Relaxed structures from a DFT study of interstitial N at the 30° Shockley partial in Si (Fd-3m)

They can include metastable forms and reference structures, such as a clean host or a free molecule. Learned potentials proposed many of the starting structures, and made any amorphous part.

The defect in the dipole's cell (NSi576, charge -1), relaxed in r2SCAN:
577
Lattice="20.5541 -18.8822 0.9265 19.5229 18.8822 -0.7957 0 0 15.3992" pbc="T T T"
Si 11.991 9.033 -0.307
Si 27.569 9.823 -0.267
Si 25.381 6.674 -0.185
Si 25.362 9.022 -0.187
Si 14.232 9.813 -0.191
Si 14.255 12.181 -0.161
Si 21.018 2.741 -0.054
Si 16.551 3.531 -0.086
Si 23.225 3.533 -0.085
Si 16.5 5.887 -0.148
Si 23.172 5.885 -0.132
Si 18.726 6.667 -0.123
Si 18.708 9.024 -0.132
Si 20.932 9.807 -0.132
Si 20.941 12.163 -0.099
Si 16.499 12.954 -0.103
Si 23.16 12.95 -0.129
Si 23.196 15.307 -0.06
Si 16.554 15.314 -0.02
Si 18.798 16.106 -0.004
Si 12.379 -0.411 0.14
Si 14.55 0.388 0.066
Si 25.724 -2.733 0.211
Si 30.284 -3.436 0.325
Si 12.423 -2.779 0.266
Si 28.084 -6.652 0.404
Si 10.29 -6.035 0.435
Si 10.286 -3.727 0.438
Si 30.311 -5.819 0.509
Si 8.05 -6.728 0.556
Si 5.88 -2.772 0.674
Si 32.54 -2.724 0.875
Si 5.951 -0.391 0.851
Si 3.787 0.411 0.945
Si 39.545 -0.408 1.073
Si 37.352 0.393 1.128
Si 4.063 2.766 1.165
Si 6.331 3.534 1.245
Si 32.792 -0.385 1.285
Si 6.377 5.899 1.32
Si 33.104 3.604 1.43
Si 33.131 5.943 1.476
Si 8.626 6.656 1.52
Si 30.899 2.857 1.638
Si 28.702 6.713 1.604
Si 28.689 9.051 1.629
Si 10.874 9.86 1.584
Si 9.185 -0.624 1.718
Si 10.949 2.696 1.681
Si 13.136 5.88 1.684
Si 26.503 5.898 1.729
Si 15.357 9.03 1.746
Si 24.254 9.801 1.748
Si 28.734 -0.247 1.774
Si 24.349 2.747 1.838
Si 13.173 3.517 1.762
Si 26.548 3.546 1.773
Si 19.843 5.88 1.81
Si 15.368 6.668 1.762
Si 22.06 6.664 1.796
Si 22.038 9.017 1.788
Si 17.59 9.81 1.79
Si 24.255 12.15 1.777
Si 17.607 12.17 1.823
Si 19.837 12.954 1.835
Si 24.473 0.394 1.918
Si 17.679 2.743 1.86
Si 19.897 3.526 1.862
Si 19.89 15.311 1.91
Si 22.114 16.108 1.888
Si 29.028 -2.535 2.027
Si 15.596 -0.401 2.039
Si 22.27 -0.399 1.964
Si 11.245 0.369 2.036
Si 17.801 0.39 1.999
Si 17.959 -16.119 2.098
Si 20.185 -15.32 2.081
Si 20.183 -3.534 2.108
Si 15.725 -2.755 2.126
Si 22.401 -2.752 2.109
Si 20.238 -12.962 2.151
Si 15.818 -12.159 2.204
Si 22.468 -12.176 2.168
Si 15.822 -9.81 2.229
Si 22.489 -9.815 2.196
Si 18.038 -9.026 2.192
Si 24.721 -9.032 2.244
Si 18.018 -6.673 2.178
Si 24.724 -6.668 2.223
Si 13.571 -5.907 2.242
Si 20.235 -5.889 2.167
Si 13.527 -3.553 2.192
Si 26.873 -3.497 2.159
Si 30.847 0.592 2.229
Si 11.388 -9.067 2.347
Si 26.952 -5.863 2.301
Si 9.171 -2.884 2.328
Si 29.202 -9.842 2.405
Si 11.376 -6.729 2.371
Si 31.444 -6.637 2.484
Si 6.944 -5.956 2.5
Si 6.963 -3.618 2.548
Si 33.699 -5.9 2.683
Si 7.256 0.367 2.699
Si 33.718 -3.538 2.784
Si 35.994 -2.778 2.834
Si 2.714 -0.404 2.863
Si 0.522 0.399 2.917
Si 36.274 -0.422 3.044
Si 34.103 0.37 3.135
Si 7.476 2.709 3.152
N 30.108 -2.527 3.279
Si 34.188 2.753 3.305
Si 32.025 6.711 3.421
Si 9.746 3.437 3.537
Si 29.795 3.701 3.535
Si 9.753 5.829 3.479
Si 29.787 6.011 3.538
Si 11.992 9.036 3.539
Si 11.988 6.654 3.58
Si 27.583 9.809 3.582
Si 14.317 2.735 3.728
Si 27.656 2.752 3.697
Si 16.494 5.883 3.702
Si 23.182 5.882 3.717
Si 18.721 6.665 3.727
Si 25.392 6.676 3.663
Si 18.706 9.023 3.715
Si 25.368 9.025 3.661
Si 14.233 9.814 3.661
Si 20.931 9.808 3.717
Si 14.256 12.182 3.693
Si 20.946 12.166 3.748
Si 23.168 12.953 3.718
Si 27.7 0.38 3.789
Si 21.027 2.741 3.794
Si 16.543 3.525 3.765
Si 23.235 3.528 3.764
Si 16.498 12.956 3.754
Si 16.55 15.316 3.833
Si 23.217 15.311 3.783
Si 18.789 16.106 3.848
Si 18.956 -0.396 3.913
Si 25.523 -0.398 3.889
Si 14.437 0.385 3.946
Si 21.16 0.388 3.888
Si 21.273 -16.115 3.998
Si 16.872 -15.321 4.045
Si 23.515 -15.319 4.023
Si 16.849 -3.54 4.049
Si 19.057 -2.75 4.022
Si 12.224 -0.429 4.046
Si 16.913 -12.963 4.11
Si 23.576 -12.96 4.096
Si 19.133 -12.174 4.085
Si 19.146 -9.816 4.113
Si 21.369 -9.032 4.117
Si 21.355 -6.674 4.101
Si 16.903 -5.893 4.103
Si 23.582 -5.894 4.129
Si 23.541 -3.537 4.06
Si 12.415 -2.775 4.122
Si 25.764 -2.744 4.086
Si 25.818 -12.182 4.162
Si 12.508 -9.839 4.242
Si 25.849 -9.814 4.183
Si 14.712 -9.031 4.163
Si 14.693 -6.682 4.155
Si 28.088 -9.023 4.3
Si 28.116 -6.642 4.257
Si 10.245 -5.916 4.292
Si 10.225 -3.555 4.3
Si 8.046 -6.727 4.407
Si 30.37 -5.858 4.416
Si 5.919 -2.791 4.515
Si 30.542 -3.483 4.553
Si 6.13 -0.428 4.638
Si 3.922 0.394 4.747
Si 30.918 0.56 4.675
Si 32.775 -2.783 4.826
Si 32.981 -0.424 5.043
Si 39.487 -0.407 4.961
Si 37.291 0.391 5.027
Si 4.082 2.758 5.003
Si 6.345 3.523 5.078
Si 6.386 5.891 5.161
Si 33.124 3.599 5.252
Si 33.135 5.938 5.321
Si 30.933 2.817 5.356
Si 8.632 6.651 5.365
Si 10.92 2.682 5.545
Si 13.126 5.869 5.536
Si 28.697 6.717 5.498
Si 28.688 9.054 5.501
Si 10.89 9.823 5.459
Si 28.987 -0.426 5.637
Si 13.157 3.502 5.615
Si 26.544 3.542 5.617
Si 26.5 5.895 5.583
Si 15.361 6.659 5.612
Si 22.061 6.664 5.641
Si 15.357 9.021 5.594
Si 22.037 9.017 5.636
Si 17.59 9.804 5.639
Si 24.252 9.799 5.596
Si 24.25 12.147 5.63
Si 17.683 2.744 5.706
Si 24.346 2.743 5.697
Si 19.899 3.527 5.708
Si 19.844 5.881 5.656
Si 17.614 12.164 5.671
Si 19.843 12.953 5.682
Si 22.125 16.11 5.727
Si 15.63 -0.402 5.843
Si 22.249 -0.402 5.844
Si 17.826 0.392 5.818
Si 24.446 0.388 5.814
Si 19.899 15.311 5.753
Si 20.177 -15.32 5.937
Si 17.948 -16.12 5.956
Si 20.234 -12.962 6.004
Si 15.821 -12.16 6.049
Si 22.463 -12.173 6.021
Si 22.488 -9.814 6.046
Si 18.037 -9.027 6.043
Si 18.015 -6.674 6.031
Si 20.232 -5.891 6.019
Si 13.533 -3.557 6.039
Si 20.177 -3.536 5.959
Si 15.729 -2.756 5.966
Si 22.393 -2.755 5.96
Si 11.086 0.349 5.986
Si 15.822 -9.811 6.078
Si 24.722 -9.032 6.095
Si 24.72 -6.67 6.069
Si 13.575 -5.91 6.083
Si 26.956 -5.882 6.148
Si 26.937 -3.518 6.058
Si 11.388 -9.07 6.171
Si 11.379 -6.734 6.171
Si 29.179 -2.732 6.245
Si 29.207 -9.847 6.253
Si 9.143 -2.873 6.306
Si 31.471 -6.689 6.36
Si 6.937 -5.959 6.354
Si 6.943 -3.622 6.426
Si 33.717 -5.92 6.56
Si 33.855 -3.561 6.718
Si 36.073 -2.772 6.739
Si 2.775 -0.403 6.659
Si 0.581 0.399 6.726
Si 7.088 0.395 6.653
Si 36.153 -0.4 6.947
Si 9.139 -0.621 6.961
Si 33.942 0.422 7.042
Si 7.446 2.725 7.022
Si 34.159 2.782 7.165
Si 9.745 5.83 7.334
Si 32.028 6.71 7.267
Si 9.73 3.442 7.393
Si 29.853 3.529 7.356
Si 29.831 5.893 7.375
Si 11.989 6.637 7.441
Si 12.003 9.01 7.403
Si 27.567 9.824 7.43
Si 27.662 2.748 7.53
Si 25.382 6.671 7.511
Si 25.362 9.02 7.51
Si 14.243 9.795 7.518
Si 27.861 0.397 7.575
Si 14.329 2.735 7.573
Si 21.017 2.74 7.644
Si 16.549 3.531 7.612
Si 23.225 3.53 7.613
Si 16.499 5.887 7.551
Si 23.172 5.882 7.567
Si 18.724 6.667 7.575
Si 18.707 9.024 7.566
Si 20.931 9.808 7.566
Si 14.276 12.158 7.551
Si 20.941 12.165 7.601
Si 16.515 12.946 7.606
Si 23.159 12.954 7.569
Si 23.195 15.309 7.639
Si 25.641 -0.398 7.711
Si 21.116 0.386 7.747
Si 16.612 15.304 7.708
Si 18.836 16.105 7.712
Si 21.286 -16.115 7.841
Si 12.377 -0.411 7.838
Si 18.912 -0.399 7.774
Si 14.548 0.388 7.763
Si 16.86 -15.319 7.901
Si 23.527 -15.322 7.863
Si 23.581 -12.963 7.94
Si 19.13 -12.174 7.937
Si 21.357 -6.674 7.95
Si 16.838 -3.539 7.9
Si 23.532 -3.534 7.904
Si 19.045 -2.752 7.871
Si 25.759 -2.749 7.931
Si 16.908 -12.961 7.962
Si 25.824 -12.191 8.006
Si 19.146 -9.817 7.963
Si 25.848 -9.822 8.03
Si 14.706 -9.036 8.013
Si 21.37 -9.031 7.968
Si 14.682 -6.686 8.006
Si 16.892 -5.893 7.954
Si 23.583 -5.892 7.976
Si 12.42 -2.779 7.963
Si 12.493 -9.825 8.091
Si 28.096 -6.659 8.106
Si 10.288 -6.036 8.133
Si 10.283 -3.727 8.135
Si 28.088 -9.039 8.151
Si 30.337 -5.847 8.23
Si 30.347 -3.458 8.211
Si 8.049 -6.727 8.254
Si 5.878 -2.772 8.373
Si 32.623 -2.727 8.571
Si 5.95 -0.391 8.551
Si 3.785 0.41 8.644
Si 39.552 -0.406 8.776
Si 37.36 0.399 8.829
Si 4.062 2.765 8.864
Si 6.331 3.532 8.944
Si 32.83 -0.378 8.987
Si 6.376 5.896 9.02
Si 33.114 3.606 9.13
Si 33.132 5.944 9.176
Si 8.626 6.649 9.221
Si 30.904 2.871 9.335
Si 28.701 6.713 9.295
Si 28.688 9.052 9.324
Si 10.882 9.832 9.293
Si 9.184 -0.624 9.417
Si 10.948 2.694 9.381
Si 13.14 5.87 9.389
Si 26.504 5.895 9.42
Si 24.251 9.807 9.441
Si 24.349 2.744 9.535
Si 13.175 3.51 9.464
Si 26.548 3.541 9.457
Si 19.841 5.881 9.507
Si 15.37 6.661 9.466
Si 22.057 6.666 9.492
Si 15.364 9.021 9.454
Si 22.037 9.019 9.486
Si 17.595 9.805 9.494
Si 17.615 12.164 9.531
Si 24.254 12.154 9.474
Si 19.843 12.952 9.54
Si 28.83 -0.379 9.605
Si 24.475 0.389 9.613
Si 17.676 2.743 9.558
Si 19.893 3.527 9.558
Si 19.908 15.308 9.626
Si 22.127 16.108 9.597
Si 15.592 -0.401 9.737
Si 22.269 -0.4 9.662
Si 11.244 0.367 9.736
Si 17.796 0.39 9.695
Si 17.964 -16.115 9.799
Si 20.189 -15.319 9.781
Si 20.172 -3.535 9.804
Si 15.721 -2.755 9.822
Si 22.388 -2.753 9.803
Si 20.239 -12.961 9.851
Si 15.82 -12.159 9.903
Si 22.469 -12.177 9.868
Si 15.821 -9.81 9.928
Si 22.488 -9.817 9.896
Si 18.037 -9.027 9.891
Si 24.72 -9.037 9.943
Si 18.015 -6.674 9.877
Si 24.711 -6.674 9.919
Si 13.57 -5.907 9.94
Si 20.232 -5.89 9.865
Si 13.524 -3.554 9.889
Si 26.905 -3.522 9.904
Si 30.89 0.611 9.948
Si 11.387 -9.067 10.045
Si 26.943 -5.886 9.999
Si 9.17 -2.884 10.027
Si 29.131 -2.701 10.018
Si 29.203 -9.851 10.106
Si 11.375 -6.729 10.069
Si 31.457 -6.669 10.185
Si 6.944 -5.955 10.199
Si 6.962 -3.617 10.248
Si 33.706 -5.91 10.383
Si 7.255 0.366 10.399
Si 33.755 -3.544 10.478
Si 36.025 -2.777 10.541
Si 2.717 -0.404 10.565
Si 0.525 0.401 10.62
Si 36.29 -0.419 10.749
Si 34.123 0.381 10.839
Si 7.476 2.707 10.852
Si 34.196 2.762 11.008
Si 32.026 6.715 11.12
Si 9.747 3.434 11.238
Si 29.79 3.716 11.226
Si 9.753 5.825 11.181
Si 29.786 6.025 11.233
Si 11.996 9.024 11.245
Si 11.99 6.645 11.284
Si 25.385 6.691 11.345
Si 27.583 9.811 11.278
Si 14.318 2.732 11.43
Si 27.646 2.777 11.386
Si 16.496 5.879 11.406
Si 23.179 5.886 11.411
Si 18.722 6.663 11.428
Si 18.71 9.02 11.419
Si 25.365 9.036 11.352
Si 14.233 9.812 11.363
Si 20.933 9.807 11.418
Si 14.253 12.182 11.398
Si 23.171 12.952 11.42
Si 27.689 0.408 11.493
Si 21.021 2.744 11.489
Si 16.543 3.522 11.466
Si 23.228 3.532 11.455
Si 20.95 12.164 11.451
Si 16.496 12.954 11.455
Si 16.549 15.314 11.544
Si 23.225 15.309 11.49
Si 18.948 -0.396 11.609
Si 25.517 -0.395 11.588
Si 14.437 0.383 11.647
Si 21.15 0.391 11.58
Si 18.79 16.106 11.555
Si 21.275 -16.114 11.7
Si 16.88 -15.315 11.747
Si 23.517 -15.319 11.724
Si 16.842 -3.54 11.746
Si 23.514 -3.539 11.75
Si 19.046 -2.75 11.716
Si 12.224 -0.429 11.746
Si 16.915 -12.959 11.811
Si 23.575 -12.96 11.796
Si 19.135 -12.172 11.785
Si 19.145 -9.816 11.813
Si 21.368 -9.032 11.817
Si 21.349 -6.676 11.8
Si 16.902 -5.893 11.803
Si 23.574 -5.895 11.827
Si 12.415 -2.775 11.821
Si 25.732 -2.744 11.782
Si 25.817 -12.184 11.862
Si 12.508 -9.836 11.941
Si 25.844 -9.816 11.883
Si 14.712 -9.03 11.862
Si 14.693 -6.681 11.854
Si 28.085 -9.036 12.002
Si 28.093 -6.655 11.953
Si 10.246 -5.915 11.991
Si 10.225 -3.554 11.999
Si 30.345 -3.447 11.964
Si 8.047 -6.726 12.105
Si 30.333 -5.837 12.062
Si 5.925 -2.791 12.219
Si 6.132 -0.428 12.339
Si 32.628 -2.739 12.391
Si 3.924 0.394 12.449
Si 30.927 0.614 12.401
Si 32.977 -0.404 12.734
Si 39.49 -0.407 12.665
Si 37.296 0.394 12.733
Si 4.082 2.758 12.705
Si 6.345 3.522 12.778
Si 6.385 5.891 12.861
Si 33.129 3.61 12.953
Si 33.138 5.948 13.022
Si 30.926 2.866 13.06
Si 8.63 6.65 13.066
Si 10.876 9.844 13.137
Si 10.921 2.681 13.246
Si 13.127 5.867 13.24
Si 28.696 6.725 13.196
Si 28.688 9.06 13.199
Si 28.964 -0.344 13.347
Si 13.158 3.5 13.318
Si 26.518 3.593 13.286
Si 26.487 5.932 13.266
Si 15.362 6.66 13.313
Si 22.062 6.664 13.34
Si 15.356 9.023 13.296
Si 22.039 9.016 13.336
Si 17.59 9.805 13.34
Si 24.254 9.798 13.296
Si 24.252 12.146 13.332
Si 17.684 2.743 13.407
Si 24.334 2.755 13.388
Si 19.899 3.527 13.408
Si 19.846 5.881 13.357
Si 17.612 12.164 13.373
Si 19.842 12.952 13.383
Si 22.125 16.109 13.43
Si 15.63 -0.402 13.544
Si 22.231 -0.398 13.534
Si 17.825 0.391 13.518
Si 24.422 0.4 13.501
Si 19.897 15.31 13.457
Si 20.179 -15.318 13.638
Si 22.371 -2.751 13.649
Si 17.951 -16.118 13.659
Si 20.234 -12.96 13.704
Si 15.824 -12.156 13.749
Si 22.464 -12.172 13.721
Si 22.487 -9.812 13.746
Si 18.038 -9.026 13.743
Si 18.014 -6.673 13.731
Si 20.23 -5.89 13.719
Si 13.534 -3.556 13.74
Si 20.162 -3.536 13.652
Si 26.9 -3.504 13.735
Si 15.73 -2.756 13.667
Si 11.088 0.349 13.687
Si 15.822 -9.807 13.778
Si 24.72 -9.03 13.795
Si 24.714 -6.666 13.768
Si 13.576 -5.908 13.784
Si 26.947 -5.872 13.844
Si 29.131 -2.681 13.761
Si 11.389 -9.067 13.871
Si 11.38 -6.731 13.87
Si 29.202 -9.849 13.955
Si 31.442 -6.656 14.036
Si 9.147 -2.874 14.007
Si 6.939 -5.96 14.055
Si 6.948 -3.623 14.129
Si 33.688 -5.893 14.24
Si 33.711 -3.525 14.356
Si 35.982 -2.769 14.4
Si 2.777 -0.403 14.361
Si 0.583 0.398 14.428
Si 7.091 0.396 14.353
Si 36.143 -0.403 14.642
Si 9.14 -0.621 14.662
Si 7.447 2.727 14.723
Si 33.931 0.413 14.754
Si 34.151 2.776 14.867
Si 9.745 5.834 15.034
Si 32.029 6.718 14.968
Si 9.732 3.445 15.094
Si 29.847 3.551 15.067
Si 29.83 5.909 15.076
Si 11.984 6.653 15.133
Si 27.78 0.526 15.216
Si 27.628 2.844 15.194
Si 14.331 2.735 15.275
Si 25.61 -0.378 15.391
Si 21.115 0.387 15.449
Si 21.287 -16.115 15.542
Si 18.912 -0.398 15.475
Si 16.855 -15.321 15.601
Si 23.527 -15.322 15.564
Si 23.58 -12.962 15.64
Si 19.128 -12.174 15.637
Si 16.841 -3.538 15.602
Si 23.511 -3.527 15.585
Si 19.049 -2.751 15.574
Si 16.906 -12.963 15.663
Si 25.822 -12.19 15.706
Si 19.146 -9.816 15.663
Si 25.845 -9.82 15.731
Si 14.708 -9.033 15.714
Si 21.37 -9.03 15.668
Si 14.683 -6.683 15.707
Si 21.359 -6.672 15.65
Si 16.894 -5.892 15.655
Si 23.585 -5.886 15.679
Si 12.494 -9.819 15.792
Si 28.082 -9.033 15.85
